Relaxed structures: R-3m MgAl2Se4(0001) on I-42d CuGaSe2(101)

8 cells of MgAl2Se4(0001) on 3 of CuGaSe2(101), with [10-10] along [11-1]; the film is strained by +1.3% and −1.4% in the plane and +0.4% along its normal. The learned potential PET-MAD placed the film on the substrate, for up to three pairs of terminations. DFT then relaxed up to 6 Å on each side of the interface, with the rest of the substrate held and the rest of the film rigid, and the same atoms of each slab alone.

The interface (32 Al, 30 Cu, 30 Ga, 16 Mg and 124 Se atoms), relaxed in r2SCAN+rVV10:
232
Lattice="-2.7971 6.1885 0 -13.9858 -6.1885 0 0 0 64" pbc="T T F"
Se -15.368 -0.883 7.289
Se -9.774 -0.883 7.289
Se -4.179 -0.883 7.289
Se -12.672 -3.274 8.3
Se -9.874 2.914 8.3
Se -4.28 2.914 8.3
Ga -14.379 0.838 8.477
Ga -8.784 0.838 8.477
Ga -3.19 0.838 8.477
Ga -11.201 -1.532 9.073
Ga -5.606 -1.532 9.073
Ga -2.809 4.657 9.073
Se -12.502 0.423 9.853
Se -6.907 0.423 9.853
Se -1.313 0.423 9.853
Cu -13.873 -3.852 10.293
Cu -11.076 2.336 10.293
Cu -5.482 2.336 10.293
Se -15.382 -2.083 10.99
Se -9.787 -2.083 10.99
Se -6.99 4.105 10.99
Cu -14.018 -0.21 11.606
Cu -8.424 -0.21 11.606
Cu -2.829 -0.21 11.606
Se -12.592 -4.522 12.224
Se -9.795 1.666 12.224
Se -4.201 1.666 12.224
Ga -11.189 -2.662 12.865
Ga -8.392 3.527 12.865
Ga -2.797 3.527 12.865
Se -12.609 -0.798 13.489
Se -7.015 -0.798 13.489
Se -4.217 5.39 13.489
Ga -13.986 -5.124 14.113
Ga -11.189 1.065 14.113
Ga -5.594 1.065 14.113
Se -9.79 -3.251 14.756
Se -6.993 2.938 14.756
Se -1.399 2.938 14.756
Cu -13.986 -1.397 15.36
Cu -8.392 -1.397 15.36
Cu -5.594 4.791 15.36
Se -15.363 0.466 15.984
Se -9.768 0.466 15.984
Se -4.174 0.466 15.984
Cu -11.189 -3.859 16.608
Cu -8.392 2.329 16.608
Cu -2.797 2.329 16.608
Se -12.587 -2.006 17.212
Se -6.993 -2.006 17.212
Se -4.196 4.183 17.212
Ga -11.189 -0.133 17.855
Ga -5.594 -0.133 17.855
Ga -2.797 6.055 17.855
Se -12.609 1.73 18.479
Se -7.014 1.73 18.479
Se -1.42 1.73 18.479
Ga -13.986 -2.595 19.103
Ga -8.392 -2.595 19.103
Ga -5.594 3.593 19.103
Se -15.384 -0.722 19.746
Se -9.79 -0.722 19.746
Se -4.196 -0.722 19.746
Cu -13.986 1.131 20.351
Cu -8.392 1.131 20.351
Cu -2.797 1.131 20.351
Se -12.566 -3.194 20.974
Se -9.768 2.994 20.974
Se -4.174 2.994 20.974
Cu -11.189 -1.331 21.598
Cu -5.594 -1.331 21.598
Cu -2.797 4.858 21.598
Se -12.587 0.523 22.203
Se -6.993 0.523 22.203
Se -1.399 0.523 22.203
Ga -13.986 -3.793 22.846
Ga -11.189 2.396 22.846
Ga -5.594 2.396 22.846
Se -15.406 -1.93 23.47
Se -9.812 -1.93 23.47
Se -7.014 4.259 23.47
Ga -13.986 -0.066 24.093
Ga -8.392 -0.066 24.093
Ga -2.797 -0.066 24.093
Se -12.587 -4.382 24.736
Se -9.79 1.806 24.736
Se -4.196 1.806 24.736
Cu -11.189 -2.529 25.341
Cu -8.392 3.66 25.341
Cu -2.797 3.66 25.341
Se -12.566 -0.665 25.965
Se -6.971 -0.665 25.965
Se -4.174 5.523 25.965
Cu -13.985 -4.995 26.587
Cu -11.187 1.189 26.583
Cu -5.592 1.189 26.582
Se -9.773 -3.135 27.166
Se -6.98 3.046 27.174
Se -1.387 3.054 27.176
Ga -13.976 -1.278 27.838
Ga -8.379 -1.281 27.838
Ga -5.582 4.9 27.837
Se -12.557 -5.552 28.423
Se -9.772 0.626 28.424
Se -4.17 0.626 28.418
Ga -11.086 -3.711 29.124
Ga -8.294 2.451 29.133
Ga -2.699 2.454 29.133
Se -12.483 -1.771 29.706
Se -6.871 -1.777 29.696
Se -4.094 4.4 29.709
Cu -11.481 0.476 29.988
Cu -5.875 0.472 29.98
Cu -0.278 0.466 29.98
Cu -14.016 -3.106 30.704
Cu -8.42 -3.092 30.684
Cu -5.657 3.073 30.68
Se -10.161 -4.393 31.198
Se -7.381 1.74 31.206
Se -1.766 1.758 31.199
Se -10.422 -1.796 34.247
Se -10.069 2.076 34.239
Se -3.08 5.17 34.238
Se -13.891 -3.346 34.27
Se -6.92 -0.256 34.263
Se -13.566 0.491 34.315
Se -3.45 1.295 34.288
Se -6.562 3.633 34.28
Al -12.987 -5.407 35.33
Al -9.483 -3.846 35.31
Al -5.991 -2.298 35.318
Al -12.617 -1.54 35.346
Al -2.491 -0.744 35.33
Al -9.141 0.021 35.306
Al -5.653 1.569 35.334
Al -2.146 3.122 35.302
Se -12.99 -5.326 37.612
Se -9.487 -3.775 37.597
Se -5.993 -2.232 37.603
Se -12.629 -1.463 37.626
Se -2.49 -0.68 37.613
Se -9.141 0.094 37.593
Se -5.648 1.638 37.617
Se -2.144 3.188 37.59
Mg -13.915 -3.282 39.043
Mg -10.419 -1.734 39.043
Mg -6.922 -0.187 39.043
Mg -13.566 0.586 39.043
Mg -3.426 1.36 39.043
Mg -10.069 2.133 39.043
Mg -6.573 3.68 39.043
Mg -3.076 5.228 39.043
Se -11.698 -3.558 40.48
Se -8.202 -2.01 40.48
Se -14.845 -1.237 40.48
Se -4.705 -0.463 40.48
Se -11.349 0.31 40.48
Se -1.209 1.084 40.48
Se -7.852 1.857 40.48
Se -4.356 3.404 40.48
Al -11.704 -3.521 42.767
Al -8.207 -1.974 42.767
Al -14.851 -1.2 42.767
Al -4.711 -0.426 42.767
Al -11.354 0.347 42.767
Al -1.215 1.121 42.767
Al -7.858 1.894 42.767
Al -4.362 3.441 42.767
Se -13.919 -3.252 43.823
Se -10.423 -1.705 43.823
Se -6.926 -0.157 43.823
Se -13.57 0.616 43.823
Se -3.43 1.39 43.823
Se -10.073 2.163 43.823
Se -6.577 3.71 43.823
Se -3.08 5.257 43.823
Se -11.699 -3.571 47.173
Se -8.202 -2.024 47.173
Se -14.845 -1.25 47.173
Se -4.706 -0.477 47.173
Se -11.349 0.297 47.173
Se -1.209 1.071 47.173
Se -7.853 1.844 47.173
Se -4.356 3.391 47.173
Al -13.914 -3.301 48.228
Al -10.418 -1.754 48.228
Al -6.921 -0.206 48.228
Al -13.564 0.567 48.228
Al -3.425 1.341 48.228
Al -10.068 2.114 48.228
Al -6.572 3.661 48.228
Al -3.075 5.208 48.228
Se -13.917 -3.263 50.516
Se -10.421 -1.715 50.516
Se -6.925 -0.168 50.516
Se -13.568 0.605 50.516
Se -3.428 1.379 50.516
Se -10.071 2.152 50.516
Se -6.575 3.699 50.516
Se -3.078 5.246 50.516
Mg -11.701 -3.539 51.951
Mg -8.204 -1.992 51.951
Mg -14.848 -1.219 51.951
Mg -4.708 -0.445 51.951
Mg -11.351 0.328 51.951
Mg -1.212 1.102 51.951
Mg -7.855 1.876 51.951
Mg -4.358 3.423 51.951
Se -12.981 -5.362 53.386
Se -9.485 -3.814 53.386
Se -5.988 -2.267 53.386
Se -12.632 -1.494 53.386
Se -2.492 -0.72 53.386
Se -9.135 0.053 53.386
Se -5.639 1.6 53.386
Se -2.142 3.147 53.386
Al -12.991 -5.28 55.669
Al -9.494 -3.732 55.669
Al -5.998 -2.185 55.669
Al -12.641 -1.412 55.669
Al -2.501 -0.638 55.669
Al -9.145 0.135 55.669
Al -5.648 1.682 55.669
Al -2.152 3.229 55.669
Se -11.71 -3.463 56.729
Se -8.214 -1.916 56.729
Se -14.857 -1.142 56.729
Se -4.717 -0.368 56.729
Se -11.36 0.405 56.729
Se -1.221 1.179 56.729
Se -7.864 1.952 56.729
Se -4.367 3.499 56.729

The strained slab of R-3m MgAl2Se4(0001) alone (32 Al, 16 Mg and 64 Se atoms), relaxed in r2SCAN+rVV10:
112
Lattice="-2.7971 6.1885 0 -13.9858 -6.1885 0 0 0 35.84" pbc="T T F"
Se -13.902 -3.341 6.689
Se -10.405 -1.794 6.689
Se -6.91 -0.249 6.689
Se -13.553 0.526 6.691
Se -3.412 1.3 6.692
Se -10.057 2.072 6.688
Se -6.56 3.618 6.691
Se -3.063 5.168 6.689
Al -12.972 -5.391 7.749
Al -9.474 -3.844 7.749
Al -5.979 -2.299 7.749
Al -12.62 -1.524 7.75
Al -2.482 -0.751 7.75
Al -9.125 0.023 7.749
Al -5.629 1.569 7.75
Al -2.132 3.118 7.749
Se -12.981 -5.309 10.032
Se -9.484 -3.762 10.032
Se -5.988 -2.215 10.032
Se -12.631 -1.441 10.033
Se -2.491 -0.668 10.032
Se -9.135 0.106 10.032
Se -5.638 1.653 10.033
Se -2.142 3.2 10.032
Mg -13.911 -3.263 11.466
Mg -10.415 -1.716 11.466
Mg -6.918 -0.169 11.466
Mg -13.562 0.604 11.466
Mg -3.422 1.378 11.466
Mg -10.065 2.151 11.466
Mg -6.569 3.699 11.466
Mg -3.072 5.246 11.466
Se -11.694 -3.539 12.903
Se -8.198 -1.992 12.903
Se -14.841 -1.219 12.903
Se -4.702 -0.445 12.903
Se -11.345 0.328 12.903
Se -1.205 1.102 12.903
Se -7.848 1.875 12.903
Se -4.352 3.423 12.903
Al -11.7 -3.502 15.19
Al -8.204 -1.955 15.19
Al -14.847 -1.182 15.19
Al -4.707 -0.408 15.19
Al -11.35 0.365 15.19
Al -1.211 1.139 15.19
Al -7.854 1.912 15.19
Al -4.358 3.46 15.19
Se -13.915 -3.233 16.246
Se -10.419 -1.686 16.246
Se -6.923 -0.139 16.246
Se -13.566 0.634 16.246
Se -3.426 1.408 16.246
Se -10.069 2.181 16.246
Se -6.573 3.728 16.246
Se -3.076 5.276 16.246
Se -11.695 -3.553 19.596
Se -8.198 -2.005 19.596
Se -14.841 -1.232 19.596
Se -4.702 -0.458 19.596
Se -11.345 0.315 19.596
Se -1.205 1.089 19.596
Se -7.849 1.862 19.596
Se -4.352 3.409 19.596
Al -13.91 -3.283 20.652
Al -10.414 -1.736 20.652
Al -6.917 -0.188 20.652
Al -13.561 0.585 20.652
Al -3.421 1.359 20.652
Al -10.064 2.132 20.652
Al -6.568 3.679 20.652
Al -3.071 5.227 20.652
Se -13.914 -3.245 22.939
Se -10.417 -1.697 22.939
Se -6.921 -0.15 22.939
Se -13.564 0.623 22.939
Se -3.424 1.397 22.939
Se -10.067 2.17 22.939
Se -6.571 3.718 22.939
Se -3.075 5.265 22.939
Mg -11.697 -3.521 24.374
Mg -8.2 -1.974 24.374
Mg -14.844 -1.2 24.374
Mg -4.704 -0.427 24.374
Mg -11.347 0.347 24.374
Mg -1.208 1.12 24.374
Mg -7.851 1.894 24.374
Mg -4.354 3.441 24.374
Se -12.977 -5.343 25.809
Se -9.481 -3.796 25.809
Se -5.984 -2.249 25.809
Se -12.628 -1.476 25.809
Se -2.488 -0.702 25.809
Se -9.131 0.071 25.809
Se -5.635 1.619 25.809
Se -2.138 3.166 25.809
Al -12.987 -5.261 28.093
Al -9.49 -3.714 28.093
Al -5.994 -2.167 28.093
Al -12.637 -1.394 28.093
Al -2.497 -0.62 28.093
Al -9.141 0.154 28.093
Al -5.644 1.701 28.093
Al -2.148 3.248 28.093
Se -11.706 -3.444 29.152
Se -8.21 -1.897 29.152
Se -14.853 -1.124 29.152
Se -4.713 -0.35 29.152
Se -11.357 0.423 29.152
Se -1.217 1.197 29.152
Se -7.86 1.97 29.152
Se -4.364 3.517 29.152

The interface (32 Al, 30 Cu, 30 Ga, 16 Mg and 124 Se atoms), relaxed in r2SCAN+rVV10:
232
Lattice="-2.7971 6.1885 0 -13.9858 -6.1885 0 0 0 64" pbc="T T F"
Se -12.968 1.667 7.267
Se -7.374 1.667 7.267
Se -1.78 1.667 7.267
Cu -14.066 -5.806 7.958
Cu -11.269 0.382 7.958
Cu -5.675 0.382 7.958
Cu -14.308 -3.24 8.553
Cu -8.714 -3.24 8.553
Cu -5.917 2.949 8.553
Se -15.28 -0.962 8.85
Se -9.686 -0.962 8.85
Se -4.092 -0.962 8.85
Ga -13.901 1.01 9.359
Ga -8.307 1.01 9.359
Ga -2.712 1.01 9.359
Se -12.566 -3.348 10.104
Se -9.768 2.841 10.104
Se -4.174 2.84 10.104
Ga -11.184 -1.436 10.7
Ga -5.59 -1.436 10.7
Ga -2.793 4.752 10.7
Se -12.591 0.419 11.339
Se -6.996 0.419 11.339
Se -1.402 0.419 11.339
Cu -13.991 -3.923 11.942
Cu -11.194 2.265 11.942
Cu -5.6 2.265 11.942
Se -15.363 -2.063 12.566
Se -9.768 -2.063 12.566
Se -6.971 4.126 12.566
Cu -13.986 -0.2 13.19
Cu -8.392 -0.199 13.19
Cu -2.797 -0.199 13.19
Se -12.587 -4.535 13.794
Se -9.79 1.654 13.794
Se -4.196 1.654 13.794
Ga -11.189 -2.662 14.437
Ga -8.392 3.527 14.437
Ga -2.797 3.527 14.437
Se -12.609 -0.798 15.061
Se -7.015 -0.798 15.061
Se -4.217 5.39 15.061
Ga -13.986 -5.124 15.685
Ga -11.189 1.065 15.685
Ga -5.594 1.065 15.685
Se -9.79 -3.251 16.328
Se -6.993 2.938 16.328
Se -1.399 2.938 16.328
Cu -13.986 -1.397 16.932
Cu -8.392 -1.397 16.932
Cu -5.594 4.791 16.932
Se -15.363 0.466 17.556
Se -9.768 0.466 17.556
Se -4.174 0.466 17.556
Cu -11.189 -3.859 18.18
Cu -8.392 2.329 18.18
Cu -2.797 2.329 18.18
Se -12.587 -2.006 18.785
Se -6.993 -2.006 18.785
Se -4.196 4.183 18.785
Ga -11.189 -0.133 19.428
Ga -5.594 -0.133 19.428
Ga -2.797 6.055 19.428
Se -12.609 1.73 20.051
Se -7.014 1.73 20.051
Se -1.42 1.73 20.051
Ga -13.986 -2.595 20.675
Ga -8.392 -2.595 20.675
Ga -5.594 3.593 20.675
Se -15.384 -0.722 21.318
Se -9.79 -0.722 21.318
Se -4.196 -0.722 21.318
Cu -13.986 1.131 21.923
Cu -8.392 1.131 21.923
Cu -2.797 1.131 21.923
Se -12.566 -3.194 22.547
Se -9.768 2.994 22.547
Se -4.174 2.994 22.547
Cu -11.189 -1.331 23.17
Cu -5.594 -1.331 23.17
Cu -2.797 4.858 23.17
Se -12.587 0.523 23.775
Se -6.993 0.523 23.775
Se -1.399 0.523 23.775
Ga -13.986 -3.793 24.418
Ga -11.189 2.396 24.418
Ga -5.594 2.396 24.418
Se -15.406 -1.93 25.042
Se -9.812 -1.93 25.042
Se -7.014 4.259 25.042
Ga -13.986 -0.066 25.665
Ga -8.392 -0.066 25.665
Ga -2.797 -0.066 25.665
Se -12.582 -4.388 26.313
Se -9.786 1.799 26.313
Se -4.187 1.803 26.313
Cu -11.193 -2.522 26.936
Cu -8.396 3.663 26.932
Cu -2.797 3.668 26.94
Se -6.975 -0.651 27.532
Se -12.574 -0.647 27.532
Se -4.179 5.543 27.536
Cu -13.866 -5.066 28.244
Cu -11.064 1.111 28.243
Cu -5.471 1.112 28.237
Se -9.677 -3.163 28.673
Se -15.267 -3.148 28.685
Se -6.886 3.022 28.673
Ga -8.386 -1.198 29.44
Ga -2.797 -1.205 29.441
Ga -13.985 -1.17 29.451
Ga -11.557 -3.553 30.037
Ga -8.771 2.604 30.027
Ga -3.17 2.602 30.027
Se -9.859 0.533 30.228
Se -4.269 0.534 30.221
Se -15.459 0.567 30.237
Se -6.953 -1.853 31.205
Se -12.487 -1.768 31.18
Se -4.134 4.349 31.191
Se -13.532 -3.256 34.316
Se -10.022 -1.686 34.268
Se -6.534 -0.115 34.305
Se -13.178 0.64 34.273
Se -3.032 1.427 34.268
Se -9.669 2.178 34.291
Se -6.2 3.738 34.285
Se -2.67 5.281 34.315
Al -9.093 -3.733 35.332
Al -5.605 -2.178 35.349
Al -12.239 -1.417 35.327
Al -2.108 -0.631 35.33
Al -8.752 0.134 35.349
Al -5.25 1.699 35.341
Al -12.584 -5.283 35.365
Al -1.751 3.225 35.359
Se -12.588 -5.213 37.646
Se -9.099 -3.663 37.617
Se -5.606 -2.114 37.633
Se -12.245 -1.341 37.614
Se -2.108 -0.566 37.616
Se -8.75 0.202 37.633
Se -5.249 1.757 37.626
Se -1.758 3.297 37.641
Mg -13.525 -3.167 39.066
Mg -10.029 -1.62 39.066
Mg -6.532 -0.073 39.066
Mg -13.176 0.701 39.066
Mg -3.036 1.474 39.066
Mg -9.679 2.248 39.066
Mg -6.183 3.795 39.066
Mg -2.686 5.342 39.066
Se -11.308 -3.443 40.502
Se -7.812 -1.896 40.502
Se -14.455 -1.123 40.502
Se -4.316 -0.349 40.502
Se -10.959 0.424 40.502
Se -0.819 1.198 40.502
Se -7.462 1.972 40.502
Se -3.966 3.519 40.502
Al -11.314 -3.406 42.789
Al -7.818 -1.859 42.789
Al -14.461 -1.086 42.789
Al -4.321 -0.312 42.789
Al -10.964 0.462 42.789
Al -0.825 1.235 42.789
Al -7.468 2.009 42.789
Al -3.972 3.556 42.789
Se -13.53 -3.137 43.846
Se -10.033 -1.59 43.846
Se -6.537 -0.043 43.846
Se -13.18 0.73 43.846
Se -3.04 1.504 43.846
Se -9.683 2.277 43.846
Se -6.187 3.825 43.846
Se -2.691 5.372 43.846
Se -11.309 -3.456 47.196
Se -7.812 -1.909 47.196
Se -14.456 -1.136 47.196
Se -4.316 -0.362 47.196
Se -10.959 0.412 47.196
Se -0.819 1.185 47.196
Se -7.463 1.959 47.196
Se -3.966 3.506 47.196
Al -13.524 -3.186 48.251
Al -10.028 -1.639 48.251
Al -6.531 -0.092 48.251
Al -13.175 0.681 48.251
Al -3.035 1.455 48.251
Al -9.678 2.228 48.251
Al -6.182 3.776 48.251
Al -2.685 5.323 48.251
Se -13.528 -3.148 50.538
Se -10.031 -1.601 50.538
Se -6.535 -0.054 50.538
Se -13.178 0.72 50.538
Se -3.038 1.493 50.538
Se -9.681 2.267 50.538
Se -6.185 3.814 50.538
Se -2.689 5.361 50.538
Mg -11.311 -3.425 51.974
Mg -7.815 -1.878 51.974
Mg -14.458 -1.104 51.974
Mg -4.318 -0.331 51.974
Mg -10.961 0.443 51.974
Mg -0.822 1.216 51.974
Mg -7.465 1.99 51.974
Mg -3.969 3.537 51.974
Se -12.591 -5.247 53.409
Se -9.095 -3.7 53.409
Se -5.598 -2.153 53.409
Se -12.242 -1.38 53.409
Se -2.102 -0.606 53.409
Se -8.745 0.168 53.409
Se -5.249 1.715 53.409
Se -1.752 3.262 53.409
Al -12.601 -5.165 55.692
Al -9.104 -3.618 55.692
Al -5.608 -2.071 55.692
Al -12.251 -1.297 55.692
Al -2.112 -0.524 55.692
Al -8.755 0.25 55.692
Al -5.258 1.797 55.692
Al -1.762 3.344 55.692
Se -11.32 -3.348 56.752
Se -7.824 -1.801 56.752
Se -14.467 -1.028 56.752
Se -4.327 -0.254 56.752
Se -10.97 0.519 56.752
Se -0.831 1.293 56.752
Se -7.474 2.067 56.752
Se -3.978 3.614 56.752
